Relaxed surfaces of AlCu3Zn2 (P-3m1)

Miller indices refer to the conventional cell with roughly a = 4.2 Å, c = 5.1 Å. A slab's termination, or an adsorbate's site, needn't be the most stable one. Unless it was free, the lattice is the bulk crystal's, which may come from another functional.

A (11-20) slab (4 Al, 12 Cu and 8 Zn atoms), relaxed in RPBE:
24
Lattice="5.2011 0 0 0 7.3556 0 0 0 20.5102" pbc="T T F"
Al 0 0 6.988
Zn 3.695 2.362 6.955
Zn 1.506 4.993 6.955
Cu 2.601 0 7.082
Cu 1.112 2.301 7.131
Cu 4.089 5.055 7.131
Cu 2.601 3.678 8.936
Al 0 3.678 9.011
Zn 1.848 1.172 9.311
Cu 4.473 1.165 9.289
Cu 0.728 6.191 9.289
Zn 3.354 6.184 9.311
Cu 0.728 2.513 11.221
Zn 3.354 2.506 11.2
Zn 1.848 4.85 11.2
Cu 4.473 4.843 11.221
Al 0 0 11.5
Cu 2.601 0 11.574
Cu 4.089 1.377 13.379
Cu 2.601 3.678 13.429
Cu 1.112 5.979 13.379
Al 0 3.678 13.522
Zn 1.506 1.316 13.555
Zn 3.695 6.04 13.555

A (11-20) slab with H added as an adsorbate (4 Al, 12 Cu, 1 H and 8 Zn atoms), relaxed in RPBE with the first 12 atoms held:
25
Lattice="5.2011 0 0 0 7.3556 0 0 0 20.5102" pbc="T T F"
Al 0 0 5.738
Zn 3.695 2.362 5.705
Zn 1.506 4.993 5.705
Cu 2.601 0 5.832
Cu 1.112 2.301 5.881
Cu 4.089 5.055 5.881
Cu 2.601 3.678 7.686
Al 0 3.678 7.761
Cu 4.473 1.165 8.039
Cu 0.728 6.191 8.039
Zn 1.848 1.172 8.061
Zn 3.354 6.184 8.061
Zn 1.899 4.811 9.907
Zn 3.334 2.472 9.954
Cu 4.547 4.788 9.973
Cu 0.733 2.471 10.056
Al 4.962 7.343 10.249
Cu 2.332 0.022 10.329
Cu 0.87 5.853 12.053
Zn 3.475 5.943 12.149
Cu 3.769 1.255 12.208
Cu 2.314 3.522 12.237
Al 4.871 3.532 12.251
Zn 1.189 1.156 12.395
H 1.104 4.459 13.093

A (11-20) slab with H added as an adsorbate (4 Al, 12 Cu, 1 H and 8 Zn atoms), relaxed in RPBE with the first 12 atoms held:
25
Lattice="5.2011 0 0 0 7.3556 0 0 0 20.5102" pbc="T T F"
Al 0 0 5.738
Zn 3.695 2.362 5.705
Zn 1.506 4.993 5.705
Cu 2.601 0 5.832
Cu 1.112 2.301 5.881
Cu 4.089 5.055 5.881
Cu 2.601 3.678 7.686
Al 0 3.678 7.761
Cu 4.473 1.165 8.039
Cu 0.728 6.191 8.039
Zn 1.848 1.172 8.061
Zn 3.354 6.184 8.061
Zn 1.841 4.803 9.875
Cu 4.456 4.766 9.924
Cu 0.701 2.406 10.045
Zn 3.34 2.427 9.988
Al 4.909 7.301 10.261
Cu 2.288 0.026 10.382
Cu 0.806 5.775 12.016
Cu 2.232 3.501 12.092
Al 4.846 3.516 12.234
Zn 3.38 5.849 12.216
Cu 3.733 1.186 12.264
Zn 1.178 1.098 12.412
H 4.867 1.725 13.351

A (11-20) slab with CO added as an adsorbate (4 Al, 1 C, 12 Cu, 1 O and 8 Zn atoms), relaxed in RPBE with the first 12 atoms held:
26
Lattice="5.2011 0 0 0 7.3556 0 0 0 20.5102" pbc="T T F"
Al 0 0 5.738
Zn 3.695 2.362 5.705
Zn 1.506 4.993 5.705
Cu 2.601 0 5.832
Cu 1.112 2.301 5.881
Cu 4.089 5.055 5.881
Cu 2.601 3.678 7.686
Al 0 3.678 7.761
Cu 4.473 1.165 8.039
Cu 0.728 6.191 8.039
Zn 1.848 1.172 8.061
Zn 3.354 6.184 8.061
Cu 0.756 2.493 9.92
Zn 1.897 4.816 9.899
Cu 4.513 4.776 9.924
Zn 3.376 2.397 10.1
Al 4.923 7.349 10.274
Cu 2.332 0.025 10.357
Cu 0.852 5.828 11.996
Cu 2.284 3.544 12.172
Al 4.909 3.55 12.23
Zn 3.429 5.843 12.164
Zn 1.161 1.239 12.262
Cu 3.75 1.185 12.482
C 3.691 0.771 14.314
O 3.671 0.63 15.459

A (11-20) slab (4 Al, 12 Cu and 8 Zn atoms), relaxed in RPBE with the first 12 atoms held:
24
Lattice="5.2011 0 0 0 7.3556 0 0 0 20.5102" pbc="T T F"
Al 0 0 5.738
Zn 3.695 2.362 5.705
Zn 1.506 4.993 5.705
Cu 2.601 0 5.832
Cu 1.112 2.301 5.881
Cu 4.089 5.055 5.881
Cu 2.601 3.678 7.686
Al 0 3.678 7.761
Cu 4.473 1.165 8.039
Cu 0.728 6.191 8.039
Zn 1.848 1.172 8.061
Zn 3.354 6.184 8.061
Zn 1.883 4.821 9.929
Cu 0.73 2.443 10.012
Zn 3.349 2.457 9.983
Cu 4.512 4.774 9.953
Al 4.909 7.327 10.277
Cu 2.28 0.048 10.362
Cu 0.822 5.823 12.046
Cu 3.734 1.239 12.232
Cu 2.269 3.516 12.177
Zn 3.4 5.897 12.233
Al 4.877 3.543 12.295
Zn 1.139 1.171 12.434
